Relaxed structures: P4/mmm Ba2Nb5O9(001) on Fd-3m C(111)

3 cells of Ba2Nb5O9(001) on 10 of C(111), with [100] along [1-21]; the film is strained by +4.6% and +0.6% in the plane and −1.5% along its normal. The learned potential PET-MAD placed the film on the substrate, for up to three pairs of terminations. DFT then relaxed up to 6 Å on each side of the interface, with the rest of the substrate held and the rest of the film rigid, and the same atoms of each slab alone.

The strained slab of P4/mmm Ba2Nb5O9(001) alone (6 Ba, 15 Nb and 27 O atoms), relaxed in r2SCAN+rVV10:
48
Lattice="0 4.3586 0 -12.5823 0 0 0 0 24" pbc="T T F"
O -12.138 0.428 6.987
O -7.944 0.428 6.987
O -3.75 0.428 6.987
O -10.04 2.601 7.009
O -5.846 2.601 7.009
O -1.651 2.601 7.009
Nb -10.04 0.439 7.109
Nb -5.846 0.439 7.109
Nb -1.652 0.438 7.109
Nb -12.139 0.427 9.028
Nb -7.944 0.427 9.028
Nb -3.75 0.427 9.028
Nb -10.04 2.611 9.023
Nb -5.846 2.611 9.023
Nb -1.652 2.612 9.023
O -12.137 2.608 9.091
O -7.943 2.608 9.091
O -3.749 2.608 9.091
Nb -10.041 0.428 11.011
Nb -5.847 0.428 11.011
Nb -1.653 0.428 11.011
O -12.138 0.429 11.157
O -7.944 0.429 11.157
O -3.75 0.429 11.158
O -10.041 2.607 11.161
O -5.846 2.607 11.162
O -1.653 2.607 11.162
Ba -12.136 2.614 12.97
Ba -7.942 2.614 12.97
Ba -3.748 2.614 12.97
O -10.045 0.427 13.125
O -5.851 0.427 13.125
O -1.656 0.427 13.125
O -12.139 0.435 15.089
Nb -10.039 0.434 15.087
O -7.945 0.435 15.089
Nb -5.845 0.434 15.087
O -3.751 0.435 15.089
Nb -1.651 0.434 15.087
O -10.036 2.606 15.1
O -5.842 2.606 15.1
O -1.648 2.606 15.1
Ba -12.126 2.613 16.833
Ba -7.932 2.613 16.833
Ba -3.738 2.613 16.833
O -10.052 0.42 17.027
O -5.858 0.42 17.027
O -1.664 0.42 17.027

The interface (6 Ba, 140 C, 10 H, 15 Nb and 27 O atoms), relaxed in r2SCAN+rVV10:
198
Lattice="0 4.3586 0 -12.5823 0 0 0 0 40.32" pbc="T T F"
H -11.322 0.726 6.714
H -8.806 0.726 6.714
H -6.29 0.726 6.714
H -3.773 0.726 6.714
H -1.257 0.726 6.714
H -12.581 2.905 6.714
H -10.064 2.905 6.714
H -7.548 2.905 6.714
H -5.031 2.905 6.714
H -2.515 2.905 6.714
C -11.324 0.726 7.814
C -8.807 0.726 7.814
C -6.291 0.726 7.814
C -3.774 0.726 7.814
C -1.258 0.726 7.814
C -10.065 2.905 7.814
C -7.549 2.905 7.814
C -5.032 2.905 7.814
C -2.516 2.905 7.814
C 0 2.905 7.814
C -10.065 1.452 8.298
C -7.549 1.452 8.298
C -5.032 1.452 8.298
C -2.516 1.452 8.298
C 0.001 1.452 8.298
C -11.323 3.631 8.298
C -8.807 3.631 8.298
C -6.29 3.631 8.298
C -3.774 3.631 8.298
C -1.258 3.631 8.298
C -10.066 1.452 9.84
C -7.549 1.452 9.84
C -5.033 1.452 9.84
C -2.516 1.452 9.84
C 0 1.452 9.84
C -11.324 3.632 9.84
C -8.807 3.632 9.84
C -6.291 3.632 9.84
C -3.775 3.632 9.84
C -1.258 3.632 9.84
C -10.066 0 10.352
C -7.549 0 10.352
C -5.033 0 10.352
C -2.516 0 10.352
C 0 0 10.352
C -11.324 2.179 10.352
C -8.807 2.179 10.352
C -6.291 2.179 10.352
C -3.774 2.179 10.352
C -1.258 2.179 10.352
C -10.066 0 11.89
C -7.549 0 11.89
C -5.033 0 11.89
C -2.517 0 11.89
C 0 0 11.89
C -11.324 2.179 11.89
C -8.808 2.179 11.89
C -6.291 2.179 11.89
C -3.775 2.179 11.89
C -1.258 2.179 11.89
C -11.324 0.726 12.403
C -8.808 0.726 12.403
C -6.291 0.726 12.403
C -3.775 0.726 12.403
C -1.258 0.726 12.403
C -10.066 2.906 12.403
C -7.549 2.906 12.403
C -5.033 2.906 12.403
C -2.517 2.906 12.403
C 0 2.906 12.403
C -11.324 0.726 13.944
C -8.808 0.726 13.944
C -6.291 0.726 13.944
C -3.775 0.726 13.944
C -1.258 0.726 13.944
C -10.066 2.906 13.944
C -7.549 2.906 13.944
C -5.033 2.906 13.944
C -2.517 2.906 13.944
C 0 2.906 13.944
C -10.066 1.453 14.458
C -7.549 1.453 14.458
C -5.033 1.453 14.458
C -2.517 1.453 14.458
C 0 1.453 14.458
C -11.324 3.632 14.458
C -8.808 3.632 14.458
C -6.291 3.632 14.458
C -3.775 3.632 14.458
C -1.258 3.632 14.458
C -10.066 1.453 15.999
C -7.549 1.453 15.999
C -5.033 1.453 15.999
C -2.517 1.453 15.999
C 0 1.453 15.999
C -11.324 3.632 15.999
C -8.808 3.632 15.999
C -6.291 3.632 15.999
C -3.775 3.632 15.999
C -1.258 3.632 15.999
C -10.066 0 16.513
C -7.549 0 16.513
C -5.033 0 16.513
C -2.517 0 16.513
C 0 0 16.513
C -11.324 2.179 16.513
C -8.808 2.179 16.513
C -6.291 2.179 16.513
C -3.775 2.179 16.513
C -1.258 2.179 16.513
C -10.066 0.002 18.066
C -7.548 0.003 18.071
C -5.035 0.001 18.065
C -2.515 0.003 18.062
C 0.001 0.001 18.068
C -11.322 2.181 18.069
C -8.809 2.177 18.072
C -6.287 2.179 18.074
C -3.774 2.182 18.062
C -1.26 2.18 18.067
C -3.776 0.735 18.549
C -1.257 0.722 18.544
C -2.521 2.908 18.548
C 0 2.905 18.55
C -11.322 0.734 18.554
C -8.809 0.725 18.553
C -6.289 0.728 18.557
C -10.068 2.904 18.551
C -7.548 2.907 18.562
C -5.025 2.905 18.558
C -11.321 0.735 20.205
C -8.805 0.73 20.191
C -6.293 0.728 20.201
C -3.772 0.733 20.184
C -1.254 0.727 20.206
C -10.067 2.913 20.207
C -7.546 2.906 20.218
C -5.028 2.916 20.194
C -2.515 2.917 20.181
C 0.001 2.912 20.203
C -10.06 1.458 20.535
C -5.034 1.457 20.519
C -2.507 1.457 20.512
C -0.002 1.454 20.546
C -8.805 3.637 20.539
C -1.256 3.633 20.509
C -7.55 1.454 20.589
C -11.325 3.645 20.57
C -6.289 3.634 20.569
C -3.77 3.652 20.61
Ba -3.602 2.041 22.858
Ba -11.771 2.336 22.968
Ba -7.633 2.916 22.987
O -9.952 0.169 23.523
O -5.851 0.632 23.546
O -1.412 0.585 23.479
Nb -5.501 0.245 25.315
Nb -1.298 0.216 25.27
O -3.589 0.432 25.329
Nb -9.707 0.523 25.314
O -7.811 0.33 25.441
O -11.976 0.392 25.436
O -9.809 2.407 25.378
O -5.605 2.731 25.385
O -1.406 2.701 25.362
O -9.913 0.291 27.304
O -5.694 0.522 27.281
O -1.53 0.486 27.28
Ba -11.899 2.547 27.345
Ba -3.479 2.515 27.334
Ba -7.705 2.59 27.354
O -11.949 0.399 29.225
O -7.755 0.399 29.225
O -3.561 0.399 29.225
O -9.85 2.579 29.235
O -5.655 2.579 29.235
O -1.461 2.579 29.235
Nb -9.849 0.402 29.373
Nb -5.655 0.402 29.373
Nb -1.461 0.402 29.373
O -11.947 2.579 31.287
O -7.752 2.579 31.287
O -3.558 2.579 31.287
Nb -11.947 0.401 31.368
Nb -7.753 0.401 31.368
Nb -3.559 0.401 31.368
Nb -9.847 2.568 31.378
Nb -5.653 2.568 31.378
Nb -1.459 2.568 31.378
Nb -9.844 0.412 33.279
Nb -5.65 0.412 33.279
Nb -1.456 0.412 33.279
O -11.948 0.398 33.414
O -7.754 0.398 33.414
O -3.56 0.398 33.414
O -9.851 2.574 33.398
O -5.657 2.574 33.398
O -1.463 2.574 33.398

The strained slab of P4/mmm Ba2Nb5O9(001) alone (6 Ba, 15 Nb and 27 O atoms), relaxed in r2SCAN+rVV10:
48
Lattice="0 4.3586 0 -12.5823 0 0 0 0 24" pbc="T T F"
O -9.794 0.938 7.006
O -5.601 0.939 7.006
O -1.407 0.94 7.006
Ba -11.891 2.825 7.149
Ba -7.697 2.825 7.149
Ba -3.503 2.825 7.149
O -11.891 0.72 8.902
Nb -9.794 0.695 8.921
O -7.698 0.72 8.903
Nb -5.599 0.694 8.921
O -3.504 0.719 8.902
Nb -1.405 0.694 8.921
O -9.794 3.011 8.91
O -5.6 3.012 8.91
O -1.406 3.013 8.91
O -9.794 0.835 10.868
O -5.6 0.836 10.868
O -1.406 0.836 10.868
Ba -11.891 2.946 11.063
Ba -7.697 2.946 11.063
Ba -3.503 2.946 11.063
O -11.893 0.796 12.843
O -7.699 0.796 12.843
O -3.505 0.796 12.843
O -9.794 2.976 12.853
O -5.6 2.976 12.853
O -1.405 2.976 12.853
Nb -9.793 0.799 12.991
Nb -5.599 0.799 12.991
Nb -1.405 0.799 12.991
O -11.891 2.976 14.905
O -7.697 2.976 14.905
O -3.502 2.976 14.905
Nb -11.891 0.798 14.986
Nb -7.697 0.798 14.986
Nb -3.503 0.798 14.986
Nb -9.791 2.965 14.996
Nb -5.597 2.965 14.996
Nb -1.403 2.965 14.996
Nb -9.788 0.809 16.897
Nb -5.594 0.809 16.897
Nb -1.4 0.809 16.897
O -11.892 0.795 17.032
O -7.698 0.795 17.032
O -3.504 0.795 17.032
O -9.795 2.971 17.015
O -5.601 2.971 17.015
O -1.407 2.971 17.015
